Relaxed structures from a DFT study of Pb on B's site in free-standing monolayer h-BN

They can include metastable forms and reference structures, such as a clean host or a free molecule. Learned potentials proposed many of the starting structures, and made any amorphous part.

A slab (B80N81Pb, charge +1, net moment 2 μB), relaxed in HSE06:
162
Lattice="22.4557 0 0 -11.2278 19.4472 0 0 0 16" pbc="T T F"
B 11.228 6.482 6.745
N 8.733 7.923 6.739
N 11.228 7.923 6.736
N 13.723 7.923 6.748
B 7.487 8.642 6.745
B 9.981 8.642 6.736
B 12.475 8.642 6.74
N 7.486 10.084 6.744
N 9.981 10.083 6.744
N 12.475 10.083 6.747
N 14.97 10.083 6.749
B 7.491 0.003 6.828
B 9.982 0.002 6.784
B 12.474 0.002 6.791
B 14.965 0.003 6.846
N 7.485 1.442 6.828
N 9.98 1.442 6.783
N 12.476 1.442 6.79
N 14.971 1.442 6.847
B 8.735 2.163 6.795
B 11.228 2.163 6.778
B 13.72 2.163 6.809
N 6.239 3.602 6.847
N 8.733 3.602 6.783
N 11.228 3.602 6.769
N 13.723 3.602 6.797
B 7.489 4.324 6.798
B 9.981 4.323 6.765
B 12.474 4.323 6.772
B 14.967 4.324 6.815
N 4.991 5.761 6.827
N 7.486 5.762 6.775
N 9.98 5.762 6.75
N 12.475 5.762 6.757
N 14.97 5.762 6.79
N 17.464 5.761 6.844
B 3.747 6.486 6.833
B 6.241 6.483 6.784
B 8.734 6.483 6.752
B 13.721 6.483 6.762
B 16.215 6.483 6.799
B 18.708 6.486 6.846
N -3.744 7.922 6.802
N -1.248 7.92 6.825
N 1.248 7.92 6.821
N 3.744 7.922 6.792
N 6.238 7.922 6.76
N 16.217 7.922 6.772
B -4.992 8.643 6.775
B -2.497 8.644 6.798
B 0 8.644 6.806
B 2.497 8.644 6.792
B 4.992 8.643 6.766
B 14.969 8.642 6.753
N -4.991 10.083 6.758
N -2.496 10.082 6.771
N 0 10.082 6.776
N 2.496 10.082 6.768
N 4.991 10.083 6.753
B -6.238 10.802 6.755
B -3.743 10.803 6.76
B -1.248 10.804 6.766
B 1.248 10.804 6.765
B 3.743 10.803 6.758
B 6.238 10.802 6.752
B 8.733 10.801 6.755
B 11.228 10.8 6.759
B 13.722 10.801 6.757
N -6.239 12.244 6.765
N -3.744 12.245 6.757
N -1.248 12.244 6.757
N 1.248 12.244 6.757
N 3.744 12.245 6.759
N 6.239 12.244 6.768
N 8.734 12.245 6.788
N 11.228 12.244 6.801
N 13.721 12.245 6.786
B -4.99 12.963 6.768
B -2.495 12.964 6.757
B 0 12.965 6.756
B 2.495 12.965 6.76
B 4.99 12.963 6.772
B 7.485 12.959 6.798
B 9.981 12.958 6.83
B 12.475 12.958 6.828
B 14.971 12.959 6.794
N -7.486 14.403 6.842
N -4.992 14.406 6.789
N -2.496 14.406 6.763
N 0 14.406 6.759
N 2.497 14.406 6.769
N 4.992 14.406 6.798
B -6.236 15.122 6.835
B -3.742 15.125 6.783
B -1.247 15.126 6.763
B 1.247 15.126 6.767
B 3.742 15.125 6.793
B 6.236 15.122 6.847
N -3.744 16.568 6.801
N -1.248 16.567 6.771
N 1.248 16.567 6.777
N 3.745 16.568 6.814
B -4.986 17.287 6.849
B -2.494 17.288 6.787
B 0 17.287 6.775
B 2.494 17.288 6.798
N -2.495 18.728 6.795
N 0 18.728 6.78
N 2.495 18.728 6.808
B 6.244 2.165 6.872
B 16.212 2.165 6.892
N 16.217 3.602 6.867
B 4.997 4.325 6.874
B 17.459 4.325 6.893
N -2.498 5.763 6.9
N 0 5.76 6.926
N 2.497 5.763 6.889
B -1.251 6.486 6.882
B 1.251 6.486 6.877
N 7.486 14.403 6.851
N 9.982 14.404 6.918
N 12.474 14.404 6.915
B 8.73 15.11 6.933
B 13.725 15.11 6.926
N -6.24 16.567 6.884
N 6.24 16.567 6.899
B 4.986 17.287 6.866
N -4.989 18.729 6.869
N 4.989 18.729 6.889
B 5.005 0.005 6.954
B 17.451 0.005 6.973
N 4.991 1.443 6.954
N 17.464 1.443 6.975
B 3.753 2.166 7.031
B 18.703 2.167 7.049
N 3.745 3.601 6.962
N 18.71 3.601 6.98
B 0 4.334 7.037
B 2.508 4.332 6.972
B 19.948 4.332 6.985
B 11.228 15.114 6.994
N -8.729 16.556 7.037
N 8.729 16.556 7.047
B -7.475 17.28 6.996
B 7.475 17.28 7.011
N -1.254 3.61 7.087
N 1.254 3.61 7.08
N -7.475 18.728 7.052
N 7.475 18.728 7.069
N 2.5 1.442 7.205
N 19.956 1.442 7.218
N 11.228 16.56 7.179
B 9.966 17.25 7.244
B 12.49 17.25 7.238
B 2.533 0.003 7.252
B 19.923 0.003 7.265
B 1.272 2.19 7.268
B 21.185 2.19 7.275
N 0.001 1.585 7.628
N 9.856 18.65 7.613
N -9.853 18.65 7.606
Pb 11.234 19.431 9.264

A slab (B80N81Pb, net moment 1 μB), relaxed in HSE06:
162
Lattice="22.4557 0 0 -11.2278 19.4472 0 0 0 16" pbc="T T F"
N -3.743 7.925 6.73
N -1.246 7.925 6.745
N 13.722 7.922 6.75
N 16.217 7.923 6.733
B -4.99 8.644 6.721
B -2.493 8.644 6.723
B 0.002 8.644 6.743
B 14.97 8.643 6.736
N -4.989 10.084 6.708
N -2.493 10.085 6.703
N 0.003 10.085 6.719
N 2.498 10.084 6.743
N 14.97 10.083 6.734
B -6.237 10.803 6.722
B -3.741 10.805 6.703
B -1.245 10.805 6.707
B 1.25 10.805 6.727
N -6.236 12.243 6.732
N -3.74 12.245 6.704
N -1.244 12.246 6.705
N 1.251 12.247 6.725
B -4.988 12.965 6.724
B -2.493 12.966 6.707
B 0.003 12.966 6.717
B 2.499 12.966 6.745
N -4.988 14.405 6.747
N -2.492 14.407 6.719
N 0.004 14.407 6.724
B -3.741 15.127 6.743
B -1.245 15.127 6.726
B 1.251 15.128 6.744
N -1.246 16.568 6.742
B 9.977 0.001 6.787
B 12.474 0.002 6.785
N 9.976 1.441 6.806
N 12.474 1.441 6.792
N 14.971 1.443 6.849
B 8.725 2.159 6.846
B 11.223 2.161 6.798
B 13.721 2.162 6.81
N 11.224 3.601 6.804
N 13.721 3.602 6.798
B 9.975 4.319 6.824
B 12.472 4.321 6.791
B 14.968 4.323 6.805
N -2.498 5.769 6.818
N 9.977 5.76 6.817
N 12.473 5.761 6.779
N 14.969 5.762 6.773
N 17.464 5.764 6.794
B -3.744 6.486 6.776
B -1.246 6.484 6.806
B 1.249 6.482 6.84
B 6.232 6.476 6.849
B 8.728 6.479 6.826
B 11.224 6.48 6.79
B 13.721 6.482 6.764
B 16.217 6.483 6.763
N 1.249 7.923 6.773
N 3.743 7.921 6.796
N 6.236 7.919 6.809
N 8.731 7.92 6.808
N 11.226 7.921 6.781
B 2.496 8.642 6.768
B 4.989 8.64 6.79
B 7.483 8.639 6.803
B 9.978 8.64 6.794
B 12.474 8.642 6.765
N 4.991 10.083 6.77
N 7.485 10.082 6.796
N 9.98 10.082 6.802
N 12.475 10.082 6.775
B 3.745 10.804 6.755
B 6.238 10.802 6.788
B 8.733 10.802 6.814
B 11.228 10.801 6.808
B 13.723 10.803 6.765
N 3.747 12.246 6.758
N 6.24 12.244 6.805
N 13.724 12.243 6.797
B -7.482 12.962 6.779
B 4.994 12.966 6.793
N -7.48 14.4 6.821
N 2.5 14.408 6.757
N 4.996 14.408 6.821
B -6.235 15.126 6.808
B 3.747 15.128 6.798
N -3.741 16.567 6.772
N 1.251 16.568 6.757
N 3.748 16.569 6.821
B -4.989 17.287 6.84
B -2.495 17.288 6.767
B 0.001 17.288 6.753
B 2.497 17.289 6.792
N -2.497 18.728 6.794
N 0 18.728 6.767
N 2.496 18.729 6.802
B 7.481 0 6.854
B 14.968 0.003 6.853
N 7.477 1.44 6.885
B 16.217 2.166 6.897
N 6.231 3.598 6.948
N 8.728 3.599 6.854
N 16.216 3.604 6.856
B -2.498 4.334 6.937
B 7.478 4.317 6.884
B 17.464 4.325 6.867
N 0.001 5.766 6.868
N 2.494 5.76 6.889
N 4.985 5.756 6.886
N 7.481 5.758 6.856
B 3.74 6.479 6.855
N 8.735 12.244 6.852
N 11.229 12.242 6.859
B 7.487 12.961 6.855
B 9.984 12.961 6.9
B 12.478 12.962 6.87
N 7.488 14.403 6.914
B -8.723 15.116 6.94
B 6.242 15.126 6.89
N -6.233 16.564 6.87
N 6.245 16.57 6.939
B 4.993 17.29 6.89
N -4.992 18.727 6.889
N 4.989 18.731 6.913
B 17.454 0.01 7.011
N 17.465 1.447 6.999
B 6.225 2.157 6.966
N 18.709 3.608 6.965
B 0.001 4.331 7.018
B 2.492 4.321 7.019
B 4.98 4.313 6.967
N 9.986 14.402 7.001
N 12.479 14.399 6.968
B 8.736 15.111 7.013
B -7.476 17.283 7.02
B -6.24 19.444 7.019
N 4.98 1.438 7.073
B 18.713 2.173 7.082
N -1.258 3.629 7.063
N 1.248 3.612 7.114
N 3.735 3.594 7.073
B 11.238 15.12 7.085
N -8.714 16.543 7.066
N 8.733 16.553 7.121
B 7.486 17.287 7.064
N -7.476 18.722 7.116
N 7.473 18.734 7.12
B 3.724 2.15 7.2
B 19.923 0.031 7.316
N 19.954 1.463 7.299
N 11.244 16.55 7.302
B 9.988 17.239 7.317
B -1.242 2.223 7.396
B -9.923 17.26 7.4
N 2.488 1.436 7.456
B 1.228 2.195 7.458
B -8.712 19.413 7.46
N 9.829 18.64 7.641
N -0.032 1.625 7.802
N -9.835 18.607 7.807
Pb 0.022 0.014 9.297

A slab (B80N81Pb, charge +1, net moment 2 μB), relaxed in rev-vdW-DF2:
162
Lattice="22.5838 0 0 -11.2919 19.5581 0 0 0 16" pbc="T T F"
B 10.038 0.002 6.729
B 12.546 0.002 6.727
N 10.036 1.45 6.723
N 12.547 1.45 6.722
B 8.783 2.174 6.748
B 11.292 2.174 6.712
B 13.801 2.175 6.748
N 8.782 3.622 6.733
N 11.292 3.622 6.702
N 13.802 3.622 6.734
B 10.037 4.347 6.705
B 12.546 4.347 6.705
N 7.528 5.794 6.731
N 10.037 5.795 6.694
N 12.547 5.795 6.693
N 15.056 5.794 6.736
B 6.274 6.519 6.745
B 8.783 6.519 6.702
B 11.292 6.519 6.686
B 13.801 6.519 6.704
N 6.274 7.967 6.717
N 8.783 7.968 6.694
N 11.292 7.968 6.686
N 13.801 7.968 6.698
N 16.31 7.967 6.728
B -5.02 8.692 6.736
B 5.02 8.692 6.724
B 7.529 8.692 6.702
B 10.037 8.692 6.693
B 12.546 8.692 6.697
B 15.055 8.692 6.712
N -5.019 10.141 6.727
N -2.51 10.14 6.737
N 0 10.139 6.739
N 2.51 10.14 6.727
N 5.019 10.141 6.712
N 7.529 10.142 6.708
N 10.038 10.142 6.715
N 12.546 10.142 6.72
N 15.055 10.141 6.721
B -6.274 10.864 6.731
B -3.765 10.865 6.731
B -1.255 10.865 6.732
B 1.255 10.865 6.726
B 3.765 10.865 6.716
B 6.274 10.865 6.715
B 8.783 10.865 6.728
B 11.292 10.865 6.742
B 13.8 10.865 6.739
N -3.765 12.315 6.733
N -1.255 12.314 6.723
N 1.255 12.314 6.717
N 3.765 12.315 6.718
N 6.275 12.314 6.736
B -2.51 13.039 6.729
B 0 13.039 6.718
B 2.51 13.039 6.718
B 5.02 13.038 6.735
N -2.511 14.489 6.734
N 0 14.488 6.717
N 2.511 14.489 6.724
B -1.255 15.213 6.725
B 1.255 15.213 6.72
B 3.765 15.212 6.748
N -1.255 16.662 6.727
N 1.255 16.662 6.723
B 0 17.386 6.721
B 2.509 17.387 6.744
N 0 18.835 6.719
B 7.531 0.002 6.802
B 15.053 0.002 6.798
N 7.526 1.45 6.799
N 15.058 1.45 6.799
N 6.273 3.622 6.828
N 16.31 3.622 6.831
B 7.529 4.347 6.759
B 15.055 4.347 6.763
N 5.019 5.793 6.8
N 17.565 5.793 6.806
B -3.767 6.521 6.809
B -1.258 6.521 6.847
B 1.258 6.521 6.846
B 3.767 6.521 6.805
B 16.309 6.519 6.753
N -3.765 7.967 6.763
N -1.255 7.966 6.787
N 1.255 7.966 6.783
N 3.765 7.967 6.754
B -2.511 8.692 6.761
B 0 8.692 6.768
B 2.511 8.692 6.753
N -6.274 12.314 6.754
N 8.785 12.316 6.776
N 11.292 12.315 6.807
N 13.799 12.315 6.788
B -7.528 13.035 6.796
B -5.019 13.038 6.752
B 7.528 13.036 6.78
B 10.039 13.037 6.839
B 12.545 13.036 6.845
N -5.021 14.488 6.776
N 5.021 14.489 6.76
N 7.528 14.485 6.837
B -6.273 15.209 6.834
B -3.764 15.212 6.761
B 6.274 15.209 6.819
N -3.766 16.662 6.776
N 3.766 16.663 6.766
B -5.016 17.387 6.837
B -2.509 17.386 6.751
B 5.016 17.387 6.826
N -2.51 18.835 6.754
N 2.51 18.835 6.75
B 6.275 2.176 6.863
B 16.309 2.176 6.863
B 5.021 4.346 6.864
B 17.562 4.347 6.867
N -2.512 5.796 6.866
N 0 5.793 6.898
N 2.512 5.796 6.866
N -7.528 14.485 6.852
B 8.78 15.2 6.946
N -6.275 16.662 6.885
N 6.275 16.662 6.873
N -5.016 18.836 6.859
N 5.016 18.836 6.853
B 5.031 0.004 6.967
B 17.553 0.004 6.963
N 5.019 1.451 6.977
N 17.565 1.451 6.976
N 3.766 3.621 6.98
N 18.818 3.621 6.98
B 0 4.356 7.031
B 2.519 4.355 6.974
B 20.065 4.355 6.973
N 10.039 14.487 6.953
N 12.545 14.486 6.959
B 13.804 15.2 6.956
B -7.52 17.38 7.019
B 7.52 17.38 7.01
B 3.767 2.175 7.084
B 18.817 2.174 7.083
N -1.263 3.635 7.087
N 1.263 3.635 7.089
B 11.292 15.209 7.062
N -8.776 16.647 7.072
N 8.776 16.647 7.065
N -7.513 18.834 7.08
N 7.512 18.834 7.074
N 2.517 1.453 7.307
N 20.067 1.452 7.306
B -1.267 2.207 7.348
B 1.267 2.207 7.35
N 11.292 16.652 7.29
B -10.014 17.356 7.335
B 10.013 17.356 7.332
B -8.747 19.551 7.344
B 8.746 19.551 7.34
N 0 1.622 7.712
N -9.887 18.745 7.704
N 9.886 18.744 7.701
Pb 11.29 19.551 9.314

A slab (B80N81Pb, net moment 1 μB), relaxed in rev-vdW-DF2:
162
Lattice="22.5838 0 0 -11.2919 19.5581 0 0 0 16" pbc="T T F"
B 10.04 0.001 6.737
B 12.548 0 6.744
N 3.765 7.969 6.745
N 6.276 7.97 6.746
B 2.508 8.691 6.738
B 5.02 8.694 6.732
N -0.003 10.137 6.727
N 2.507 10.139 6.704
N 5.019 10.142 6.714
B -1.258 10.863 6.734
B 1.252 10.863 6.701
B 3.763 10.865 6.698
B 6.274 10.867 6.738
N -1.259 12.312 6.712
N 1.251 12.312 6.681
N 3.762 12.313 6.688
N 6.272 12.314 6.747
B -2.514 13.038 6.735
B -0.004 13.037 6.689
B 2.507 13.037 6.679
B 5.017 13.038 6.718
N -2.515 14.487 6.729
N -0.004 14.486 6.682
N 2.506 14.486 6.679
N 5.016 14.486 6.732
B -1.259 15.211 6.703
B 1.252 15.211 6.681
B 3.762 15.211 6.711
N -1.258 16.66 6.708
N 1.252 16.66 6.691
N 3.761 16.659 6.734
B -2.512 17.385 6.742
B -0.002 17.385 6.703
B 2.508 17.384 6.721
N 0 18.834 6.719
B 7.533 0.002 6.799
N 10.04 1.45 6.751
N 12.55 1.449 6.769
N 7.532 1.451 6.803
B 8.787 2.175 6.773
B 11.296 2.174 6.763
B 13.806 2.172 6.819
N 6.279 3.625 6.832
N 8.787 3.624 6.775
N 11.296 3.623 6.779
N 13.805 3.621 6.837
B 7.533 4.349 6.789
B 10.042 4.348 6.775
B 12.551 4.346 6.808
N 2.514 5.799 6.85
N 5.023 5.797 6.8
N 7.532 5.798 6.773
N 10.041 5.797 6.781
N 12.55 5.796 6.817
B 1.255 6.517 6.841
B 3.768 6.523 6.794
B 6.277 6.522 6.769
B 8.787 6.522 6.773
B 11.296 6.521 6.801
B 13.804 6.519 6.841
N -3.764 7.964 6.846
N -1.256 7.963 6.813
N 1.253 7.964 6.773
N 8.785 7.971 6.775
N 11.294 7.97 6.815
N 13.803 7.969 6.843
B -5.019 8.69 6.838
B -2.511 8.689 6.808
B -0.002 8.689 6.769
B 7.531 8.696 6.758
B 10.04 8.696 6.805
B 12.548 8.695 6.84
B 15.057 8.693 6.849
N -5.021 10.14 6.816
N -2.512 10.138 6.77
N 7.53 10.144 6.763
N 10.038 10.145 6.832
B -6.275 10.866 6.837
B -3.767 10.864 6.784
B 8.784 10.871 6.814
N -6.277 12.316 6.846
N -3.768 12.314 6.77
B -5.023 13.039 6.809
B 7.526 13.04 6.815
N -5.025 14.489 6.815
B -3.769 15.212 6.771
B 6.27 15.21 6.813
N -3.769 16.662 6.777
B -5.021 17.387 6.843
B 5.016 17.383 6.815
N -2.508 18.834 6.75
N 2.509 18.833 6.751
B 3.765 19.556 6.82
N 15.06 1.447 6.86
B 6.28 2.178 6.859
N 16.313 3.618 6.949
B 5.026 4.35 6.857
B 15.06 4.343 6.883
N -2.509 5.789 6.941
N 0 5.789 6.908
N 15.059 5.793 6.87
N 17.568 5.788 6.922
B -1.257 6.514 6.885
B 16.313 6.515 6.881
B 18.82 6.514 6.903
N 16.311 7.966 6.855
N 12.546 10.144 6.867
N 15.054 10.143 6.854
B 11.291 10.87 6.879
B 13.799 10.87 6.879
N 8.783 12.318 6.855
N 11.29 12.318 6.945
N 13.797 12.32 6.921
B 15.052 13.041 6.902
N -7.533 14.491 6.941
N 7.524 14.485 6.857
B -6.279 15.213 6.886
N -6.279 16.664 6.91
N 6.265 16.656 6.869
N -5.013 18.836 6.853
N 5.015 18.832 6.86
B 5.033 0.006 6.957
N 5.028 1.454 6.955
B 3.775 2.18 7.048
B 16.316 2.168 6.955
N 3.773 3.627 6.954
B -0.001 4.345 7.042
B 17.569 4.337 6.983
B 2.522 4.357 6.955
B 10.035 13.046 6.952
B 12.541 13.046 6.981
B 8.773 15.209 7.005
B -7.53 17.385 7.042
B 7.513 17.376 7.044
B 6.267 19.551 7.007
N 17.566 1.444 7.066
N -1.258 3.619 7.129
N 1.271 3.64 7.077
N 18.823 3.611 7.085
B 20.072 4.341 7.051
N 10.033 14.49 7.063
N 12.538 14.495 7.084
B 13.795 15.212 7.051
N 8.761 16.643 7.129
N -8.787 16.659 7.13
N -7.505 18.839 7.078
N 7.503 18.823 7.129
B 18.826 2.157 7.197
B 11.281 15.224 7.196
B 2.551 0.005 7.315
N 2.532 1.462 7.251
B 1.28 2.209 7.317
N 20.067 1.434 7.444
B 21.323 2.178 7.397
N 11.275 16.661 7.442
B 12.546 17.376 7.394
B 9.968 17.367 7.522
B 8.734 19.507 7.522
N 0.033 1.603 7.67
N -9.888 18.785 7.667
N 9.832 18.714 7.954
Pb 0.044 0.024 9.321

A slab (B80N81Pb, charge -1), relaxed in rev-vdW-DF2:
162
Lattice="22.5838 0 0 -11.2919 19.5581 0 0 0 16" pbc="T T F"
B 0 8.686 6.639
N -2.51 10.139 6.607
N 0 10.138 6.589
N 2.51 10.139 6.619
B -3.765 10.865 6.63
B -1.255 10.863 6.586
B 1.255 10.863 6.591
B 3.765 10.865 6.644
N -3.766 12.315 6.626
N -1.255 12.314 6.577
N 1.256 12.313 6.581
N 3.766 12.314 6.637
B -2.511 13.039 6.606
B 0 13.038 6.582
B 2.511 13.039 6.612
N -2.511 14.488 6.629
N 0 14.488 6.602
N 2.511 14.488 6.631
B -1.256 15.213 6.63
B 1.256 15.213 6.63
N -3.764 7.965 6.697
N -1.254 7.963 6.668
N 1.255 7.963 6.675
N 3.764 7.965 6.717
N 16.311 7.966 6.745
B -5.017 8.69 6.7
B -2.508 8.687 6.652
B 2.509 8.687 6.665
B 5.018 8.69 6.722
N -5.02 10.141 6.669
N 5.02 10.14 6.688
B -6.274 10.868 6.714
B 6.274 10.868 6.733
N -6.275 12.316 6.727
N 6.275 12.315 6.741
B -5.022 13.042 6.686
B 5.022 13.042 6.696
N -5.022 14.489 6.717
N 5.021 14.489 6.722
B -3.769 15.214 6.69
B 3.769 15.214 6.691
N -3.767 16.662 6.736
N -1.256 16.661 6.671
N 1.256 16.661 6.669
N 3.767 16.661 6.732
B -2.513 17.386 6.725
B 0 17.385 6.69
B 2.513 17.385 6.719
N 0 18.833 6.737
B 10.035 -0.001 6.775
B 12.549 -0.001 6.769
B 15.061 -0.001 6.841
N 10.036 1.448 6.814
N 12.548 1.448 6.806
B 11.292 2.171 6.817
B 13.807 2.17 6.844
N 11.292 3.621 6.833
B 10.035 4.344 6.846
B 12.549 4.344 6.836
N -2.51 5.794 6.83
N 0 5.792 6.837
N 2.511 5.794 6.844
N 10.037 5.795 6.838
N 12.547 5.795 6.828
N 15.058 5.794 6.827
N 17.568 5.79 6.835
B -3.76 6.514 6.784
B -1.253 6.51 6.772
B 1.253 6.511 6.78
B 3.761 6.514 6.804
B 6.268 6.515 6.825
B 8.78 6.518 6.833
B 11.292 6.519 6.828
B 13.804 6.518 6.814
B 16.316 6.515 6.8
N 6.273 7.966 6.771
N 8.782 7.968 6.814
N 11.292 7.969 6.825
N 13.802 7.968 6.795
B 7.527 8.693 6.785
B 10.037 8.695 6.826
B 12.547 8.695 6.817
B 15.057 8.693 6.763
N 7.529 10.143 6.776
N 10.038 10.143 6.845
N 12.547 10.144 6.837
N 15.055 10.143 6.757
B 8.784 10.872 6.83
B 13.8 10.873 6.817
B -7.53 13.044 6.82
B 7.53 13.044 6.83
B -6.279 15.217 6.823
B 6.279 15.216 6.825
B -5.025 17.387 6.837
B 5.025 17.387 6.829
N -2.51 18.834 6.777
N 2.51 18.834 6.767
B 7.523 -0.001 6.856
N 7.524 1.448 6.899
N 15.06 1.448 6.88
B 8.777 2.17 6.86
N 8.781 3.621 6.869
N 13.803 3.621 6.851
N 16.313 3.621 6.937
B 7.522 4.343 6.893
B 15.062 4.343 6.87
B 17.575 4.338 6.946
N 5.016 5.791 6.86
N 7.526 5.794 6.852
B 11.292 10.873 6.877
N 8.785 12.319 6.874
N 13.799 12.319 6.864
N -7.529 14.487 6.876
N 7.528 14.486 6.881
N -6.275 16.661 6.89
N 6.274 16.661 6.886
N -5.017 18.834 6.897
N 5.018 18.834 6.883
B 6.262 2.169 6.99
B 16.323 2.169 6.968
N 6.272 3.621 6.962
B -2.506 4.345 7.005
B 0 4.343 7.039
B 2.506 4.345 7.018
B 5.009 4.338 6.97
N 11.292 12.317 6.952
B 10.04 13.052 6.977
B 12.544 13.052 6.973
B -8.782 15.215 7.046
B 8.782 15.215 7.047
B 6.275 19.556 7.04
N 5.016 1.449 7.111
N 17.568 1.449 7.092
N -1.264 3.639 7.137
N 1.263 3.639 7.143
N 3.762 3.62 7.091
N 18.821 3.62 7.072
N 10.039 14.489 7.107
N 12.545 14.49 7.105
B -7.53 17.387 7.082
B 7.53 17.386 7.077
B -6.275 19.556 7.054
B 18.838 2.164 7.239
N -8.772 16.644 7.177
N 8.772 16.644 7.174
N -7.508 18.833 7.176
N 7.508 18.833 7.166
B 3.746 2.164 7.255
B 11.292 15.232 7.263
N 20.062 1.458 7.544
N 2.52 1.458 7.554
B -1.245 2.226 7.567
B 1.243 2.226 7.572
N 11.292 16.647 7.566
B -9.989 17.369 7.593
B 9.989 17.37 7.591
B -8.746 19.526 7.589
B 8.745 19.527 7.58
N -0.002 1.688 7.969
N -9.836 18.719 7.985
N 9.834 18.72 7.98
Pb -0.003 0.012 9.423
